Relaxed structures from a DFT study of HCOOH adsorbed on Mo(110) precovered with 5.3 Cl per nm²

They can include metastable forms and reference structures, such as a clean host or a free molecule. Learned potentials proposed many of the starting structures, and made any amorphous part.

A slab (CCl6H2Mo64O2), relaxed in rev-vdW-DF2 with the first 32 atoms held:
75
Lattice="10.9074 0 0 -3.6358 10.2836 0 0 0 22.5" pbc="T T F"
Mo 0 0 6
Mo 2.727 0 6
Mo 5.454 0 6
Mo 8.181 0 6
Mo -0.909 2.571 6
Mo 1.818 2.571 6
Mo 4.545 2.571 6
Mo 7.272 2.571 6
Mo -1.818 5.142 6
Mo 0.909 5.142 6
Mo 3.636 5.142 6
Mo 6.363 5.142 6
Mo -2.727 7.713 6
Mo 0 7.713 6
Mo 2.727 7.713 6
Mo 5.454 7.713 6
Mo 0.909 1.285 8.226
Mo 3.636 1.285 8.226
Mo 6.363 1.285 8.226
Mo 9.089 1.285 8.226
Mo 0 3.856 8.226
Mo 2.727 3.856 8.226
Mo 5.454 3.856 8.226
Mo 8.181 3.856 8.226
Mo -0.909 6.427 8.226
Mo 1.818 6.427 8.226
Mo 4.545 6.427 8.226
Mo 7.272 6.427 8.226
Mo -1.818 8.998 8.226
Mo 0.909 8.998 8.226
Mo 3.636 8.998 8.226
Mo 6.363 8.998 8.226
Mo 2.744 0 10.439
Mo 7.274 2.547 10.441
Mo 0.881 5.148 10.425
Mo 6.386 5.125 10.431
Mo 2.726 7.704 10.448
Mo 5.454 0 10.472
Mo 8.165 0.004 10.451
Mo 10.903 0 10.475
Mo -0.907 2.573 10.474
Mo 1.817 2.582 10.49
Mo 4.546 2.582 10.455
Mo 3.634 5.143 10.482
Mo 9.085 5.144 10.486
Mo -0.002 7.724 10.454
Mo 5.461 7.707 10.49
Mo 8.182 7.706 10.493
Mo 0.946 1.246 12.563
Mo 6.359 1.296 12.561
Mo 5.424 3.799 12.631
Mo 8.115 3.846 12.595
Mo 2.598 3.924 12.571
Mo 4.677 6.366 12.584
Mo -0.742 6.45 12.612
Mo 1.842 6.467 12.649
Mo 0.936 9.01 12.557
Mo 6.333 9.027 12.559
Mo 3.643 1.288 12.731
Mo 9.094 1.306 12.723
Mo 3.619 8.988 12.729
Mo -1.83 9.055 12.703
Mo -0.092 3.876 12.771
Mo 7.256 6.389 12.767
O 8.088 5.033 14.323
C -1.425 4.939 14.505
Cl 7.474 0.469 14.606
Cl -0.149 1.993 14.624
Cl 3.886 3.127 14.556
Cl 3.38 7.145 14.571
Cl 7.458 8.23 14.63
Cl -0.192 9.796 14.616
O -0.91 6.284 14.8
H -1.616 6.803 15.249
H -1.213 4.314 15.387

A slab (CCl6H2Mo64O2), relaxed in rev-vdW-DF2 with the first 32 atoms held:
75
Lattice="10.9074 0 0 -3.6358 10.2836 0 0 0 22.5" pbc="T T F"
Mo 0 0 6
Mo 2.727 0 6
Mo 5.454 0 6
Mo 8.181 0 6
Mo -0.909 2.571 6
Mo 1.818 2.571 6
Mo 4.545 2.571 6
Mo 7.272 2.571 6
Mo -1.818 5.142 6
Mo 0.909 5.142 6
Mo 3.636 5.142 6
Mo 6.363 5.142 6
Mo -2.727 7.713 6
Mo 0 7.713 6
Mo 2.727 7.713 6
Mo 5.454 7.713 6
Mo 0.909 1.285 8.226
Mo 3.636 1.285 8.226
Mo 6.363 1.285 8.226
Mo 9.089 1.285 8.226
Mo 0 3.856 8.226
Mo 2.727 3.856 8.226
Mo 5.454 3.856 8.226
Mo 8.181 3.856 8.226
Mo -0.909 6.427 8.226
Mo 1.818 6.427 8.226
Mo 4.545 6.427 8.226
Mo 7.272 6.427 8.226
Mo -1.818 8.998 8.226
Mo 0.909 8.998 8.226
Mo 3.636 8.998 8.226
Mo 6.363 8.998 8.226
Mo 7.277 2.549 10.428
Mo 3.648 5.13 10.446
Mo 0.011 7.717 10.406
Mo -3.621 10.275 10.441
Mo 1.805 10.278 10.447
Mo 2.717 0.011 10.47
Mo -0.907 2.577 10.498
Mo 1.789 2.587 10.475
Mo 4.537 2.57 10.47
Mo -1.82 5.148 10.461
Mo 0.916 5.131 10.489
Mo 6.364 5.148 10.485
Mo 2.742 7.702 10.469
Mo 5.454 7.72 10.46
Mo 8.178 7.715 10.491
Mo 4.549 10.276 10.486
Mo 9.143 1.236 12.562
Mo 3.615 1.313 12.552
Mo 5.455 3.808 12.553
Mo 7.265 6.382 12.605
Mo 1.813 6.481 12.554
Mo -1.757 8.984 12.551
Mo 0.955 9.026 12.641
Mo 3.613 8.999 12.572
Mo 0.895 1.312 12.722
Mo 6.359 1.291 12.727
Mo 8.11 3.782 12.69
Mo 2.706 3.879 12.727
Mo -0.083 3.956 12.685
Mo 4.55 6.401 12.729
Mo -0.787 6.496 12.666
Mo 6.392 8.97 12.729
O 8.004 5.198 14.304
C -1.522 5.095 14.476
Cl 4.743 0.387 14.58
Cl 7.969 1.982 14.611
Cl 1.167 3.029 14.634
Cl 4.375 4.627 14.608
Cl 4.76 8.216 14.609
Cl -2.885 9.746 14.619
O -0.998 6.413 14.852
H -1.736 6.946 15.227
H -1.271 4.4 15.292

A slab (CCl6H2Mo64O2), relaxed in rev-vdW-DF2 with the first 32 atoms held:
75
Lattice="10.9074 0 0 -3.6358 10.2836 0 0 0 22.5" pbc="T T F"
Mo 0 0 6
Mo 2.727 0 6
Mo 5.454 0 6
Mo 8.181 0 6
Mo -0.909 2.571 6
Mo 1.818 2.571 6
Mo 4.545 2.571 6
Mo 7.272 2.571 6
Mo -1.818 5.142 6
Mo 0.909 5.142 6
Mo 3.636 5.142 6
Mo 6.363 5.142 6
Mo -2.727 7.713 6
Mo 0 7.713 6
Mo 2.727 7.713 6
Mo 5.454 7.713 6
Mo 0.909 1.285 8.226
Mo 3.636 1.285 8.226
Mo 6.363 1.285 8.226
Mo 9.089 1.285 8.226
Mo 0 3.856 8.226
Mo 2.727 3.856 8.226
Mo 5.454 3.856 8.226
Mo 8.181 3.856 8.226
Mo -0.909 6.427 8.226
Mo 1.818 6.427 8.226
Mo 4.545 6.427 8.226
Mo 7.272 6.427 8.226
Mo -1.818 8.998 8.226
Mo 0.909 8.998 8.226
Mo 3.636 8.998 8.226
Mo 6.363 8.998 8.226
Mo 2.72 0.003 10.443
Mo 10.898 0.016 10.445
Mo 3.618 5.144 10.433
Mo 2.729 7.713 10.414
Mo 8.165 7.712 10.449
Mo 5.448 0.006 10.505
Mo 7.266 2.544 10.463
Mo -0.903 2.571 10.466
Mo 1.798 2.591 10.483
Mo 4.548 2.569 10.46
Mo -1.812 5.129 10.489
Mo 0.911 5.154 10.484
Mo 6.363 5.156 10.46
Mo 0.007 7.728 10.453
Mo 5.456 7.707 10.468
Mo 4.537 10.28 10.474
Mo 0.94 1.276 12.58
Mo 2.733 3.844 12.578
Mo 5.365 3.868 12.566
Mo 8.165 3.857 12.603
Mo 1.812 6.448 12.63
Mo -0.925 6.529 12.563
Mo 4.553 6.461 12.595
Mo 0.987 8.917 12.611
Mo 6.457 8.919 12.591
Mo 3.578 9.027 12.623
Mo -1.859 9.088 12.622
Mo 3.561 1.307 12.706
Mo 6.383 1.311 12.685
Mo 9.07 1.331 12.687
Mo 7.269 6.361 12.725
Mo -0.171 3.937 12.917
O 7.992 4.988 14.349
Cl 7.65 0.244 14.609
Cl -0.215 1.977 14.618
Cl 5.047 2.364 14.571
Cl 1.657 4.832 14.574
C -1.53 4.9 14.591
Cl 5.868 7.389 14.608
Cl -0.335 9.697 14.569
O -1.024 6.264 14.777
H -1.703 6.796 15.249
H -1.37 4.351 15.535

A slab (CCl6H2Mo64O2), relaxed in rev-vdW-DF2 with the first 32 atoms held:
75
Lattice="10.9074 0 0 -3.6358 10.2836 0 0 0 22.5" pbc="T T F"
Mo 0 0 6
Mo 2.727 0 6
Mo 5.454 0 6
Mo 8.181 0 6
Mo -0.909 2.571 6
Mo 1.818 2.571 6
Mo 4.545 2.571 6
Mo 7.272 2.571 6
Mo -1.818 5.142 6
Mo 0.909 5.142 6
Mo 3.636 5.142 6
Mo 6.363 5.142 6
Mo -2.727 7.713 6
Mo 0 7.713 6
Mo 2.727 7.713 6
Mo 5.454 7.713 6
Mo 0.909 1.285 8.226
Mo 3.636 1.285 8.226
Mo 6.363 1.285 8.226
Mo 9.089 1.285 8.226
Mo 0 3.856 8.226
Mo 2.727 3.856 8.226
Mo 5.454 3.856 8.226
Mo 8.181 3.856 8.226
Mo -0.909 6.427 8.226
Mo 1.818 6.427 8.226
Mo 4.545 6.427 8.226
Mo 7.272 6.427 8.226
Mo -1.818 8.998 8.226
Mo 0.909 8.998 8.226
Mo 3.636 8.998 8.226
Mo 6.363 8.998 8.226
Mo 2.724 0.003 10.445
Mo 0.883 5.147 10.437
Mo 6.372 5.141 10.421
Mo 2.723 7.708 10.434
Mo 5.456 0.015 10.505
Mo 8.163 0.006 10.465
Mo 10.901 0.006 10.468
Mo 7.268 2.542 10.467
Mo -0.907 2.572 10.456
Mo 1.812 2.586 10.476
Mo 4.553 2.567 10.459
Mo 3.631 5.147 10.462
Mo 9.083 5.149 10.487
Mo -0.004 7.727 10.457
Mo 5.455 7.705 10.485
Mo 8.174 7.707 10.486
Mo 2.63 3.899 12.545
Mo 6.355 9.013 12.535
Mo 0.958 1.289 12.582
Mo 5.382 3.877 12.586
Mo 8.162 3.858 12.577
Mo 4.651 6.33 12.615
Mo 1.822 6.475 12.635
Mo 0.946 8.98 12.577
Mo 3.563 1.307 12.706
Mo 6.395 1.286 12.666
Mo 9.101 1.359 12.7
Mo -0.751 6.448 12.652
Mo -1.838 9.049 12.67
Mo 3.569 8.967 12.708
Mo -0.091 3.899 12.753
Mo 7.243 6.382 12.761
O 8.071 5.025 14.33
C -1.447 5 14.504
Cl 7.699 0.317 14.597
Cl -0.14 2.033 14.633
Cl 5.053 2.375 14.551
Cl 3.37 7.115 14.581
Cl 7.402 8.214 14.644
Cl -0.266 9.741 14.593
O -0.983 6.353 14.828
H -1.732 6.862 15.22
H -1.175 4.355 15.353

A slab (CCl6H2Mo64O2), relaxed in rev-vdW-DF2 with the first 32 atoms held:
75
Lattice="10.9074 0 0 -3.6358 10.2836 0 0 0 22.5" pbc="T T F"
Mo 0 0 6
Mo 2.727 0 6
Mo 5.454 0 6
Mo 8.181 0 6
Mo -0.909 2.571 6
Mo 1.818 2.571 6
Mo 4.545 2.571 6
Mo 7.272 2.571 6
Mo -1.818 5.142 6
Mo 0.909 5.142 6
Mo 3.636 5.142 6
Mo 6.363 5.142 6
Mo -2.727 7.713 6
Mo 0 7.713 6
Mo 2.727 7.713 6
Mo 5.454 7.713 6
Mo 0.909 1.285 8.226
Mo 3.636 1.285 8.226
Mo 6.363 1.285 8.226
Mo 9.089 1.285 8.226
Mo 0 3.856 8.226
Mo 2.727 3.856 8.226
Mo 5.454 3.856 8.226
Mo 8.181 3.856 8.226
Mo -0.909 6.427 8.226
Mo 1.818 6.427 8.226
Mo 4.545 6.427 8.226
Mo 7.272 6.427 8.226
Mo -1.818 8.998 8.226
Mo 0.909 8.998 8.226
Mo 3.636 8.998 8.226
Mo 6.363 8.998 8.226
Mo 6.37 5.137 10.436
Mo 2.722 7.715 10.405
Mo 2.728 0.001 10.452
Mo 5.447 0.011 10.508
Mo 10.903 0.001 10.467
Mo 7.263 2.546 10.468
Mo -0.905 2.572 10.462
Mo 1.798 2.591 10.479
Mo 4.549 2.568 10.46
Mo 9.09 5.133 10.491
Mo 0.908 5.152 10.484
Mo 3.632 5.153 10.453
Mo -0.001 7.738 10.458
Mo 5.463 7.698 10.473
Mo 8.164 7.716 10.471
Mo 4.529 10.28 10.451
Mo 0.957 1.275 12.573
Mo 2.734 3.833 12.585
Mo 5.37 3.888 12.585
Mo 8.167 3.876 12.603
Mo 1.795 6.442 12.635
Mo 4.559 6.414 12.558
Mo -0.891 6.504 12.568
Mo 0.996 8.911 12.596
Mo 3.65 8.981 12.624
Mo 6.355 8.996 12.552
Mo 3.561 1.325 12.706
Mo 6.403 1.297 12.668
Mo 9.085 1.352 12.677
Mo -1.837 9.056 12.682
Mo 7.241 6.38 12.762
Mo -0.168 3.918 12.936
O 7.978 4.981 14.351
Cl 7.659 0.202 14.597
Cl -0.209 1.954 14.619
Cl 5.108 2.363 14.566
Cl 1.657 4.824 14.577
C -1.541 4.881 14.6
Cl -0.229 9.723 14.576
Cl 7.406 8.217 14.657
O -1.018 6.238 14.77
H -1.689 6.789 15.234
H -1.393 4.337 15.549

A slab (Cl6Mo64), relaxed in rev-vdW-DF2 with the first 32 atoms held:
70
Lattice="10.9074 0 0 -3.6358 10.2836 0 0 0 22.5" pbc="T T F"
Mo 0 0 6
Mo 2.727 0 6
Mo 5.454 0 6
Mo 8.181 0 6
Mo -0.909 2.571 6
Mo 1.818 2.571 6
Mo 4.545 2.571 6
Mo 7.272 2.571 6
Mo -1.818 5.142 6
Mo 0.909 5.142 6
Mo 3.636 5.142 6
Mo 6.363 5.142 6
Mo -2.727 7.713 6
Mo 0 7.713 6
Mo 2.727 7.713 6
Mo 5.454 7.713 6
Mo 0.909 1.285 8.226
Mo 3.636 1.285 8.226
Mo 6.363 1.285 8.226
Mo 9.089 1.285 8.226
Mo 0 3.856 8.226
Mo 2.727 3.856 8.226
Mo 5.454 3.856 8.226
Mo 8.181 3.856 8.226
Mo -0.909 6.427 8.226
Mo 1.818 6.427 8.226
Mo 4.545 6.427 8.226
Mo 7.272 6.427 8.226
Mo -1.818 8.998 8.226
Mo 0.909 8.998 8.226
Mo 3.636 8.998 8.226
Mo 6.363 8.998 8.226
Mo 8.163 0.008 10.448
Mo 6.379 5.126 10.412
Mo 0.893 5.157 10.414
Mo -0.891 10.276 10.446
Mo 0 0 10.486
Mo 5.454 0 10.48
Mo -0.896 2.57 10.463
Mo 1.826 2.569 10.49
Mo 4.545 2.583 10.455
Mo 7.285 2.568 10.472
Mo -1.818 5.142 10.464
Mo 3.636 5.141 10.492
Mo -0.013 7.715 10.472
Mo 2.728 7.7 10.453
Mo 5.447 7.714 10.491
Mo 8.167 7.713 10.464
Mo 0.948 1.236 12.587
Mo 6.351 1.311 12.569
Mo 2.624 3.909 12.568
Mo 8.095 3.935 12.572
Mo -0.821 6.346 12.571
Mo 4.65 6.372 12.569
Mo 0.925 8.969 12.57
Mo 6.326 9.049 12.585
Mo 3.639 1.285 12.726
Mo 9.104 1.278 12.733
Mo -0.034 3.846 12.668
Mo 5.472 3.817 12.669
Mo 7.306 6.432 12.669
Mo 1.803 6.468 12.668
Mo -1.829 9.01 12.733
Mo 3.628 8.994 12.725
Cl 7.488 0.48 14.598
Cl -0.213 2.181 14.584
Cl 3.904 3.128 14.56
Cl 3.372 7.151 14.563
Cl 7.49 8.098 14.58
Cl -0.212 9.801 14.6
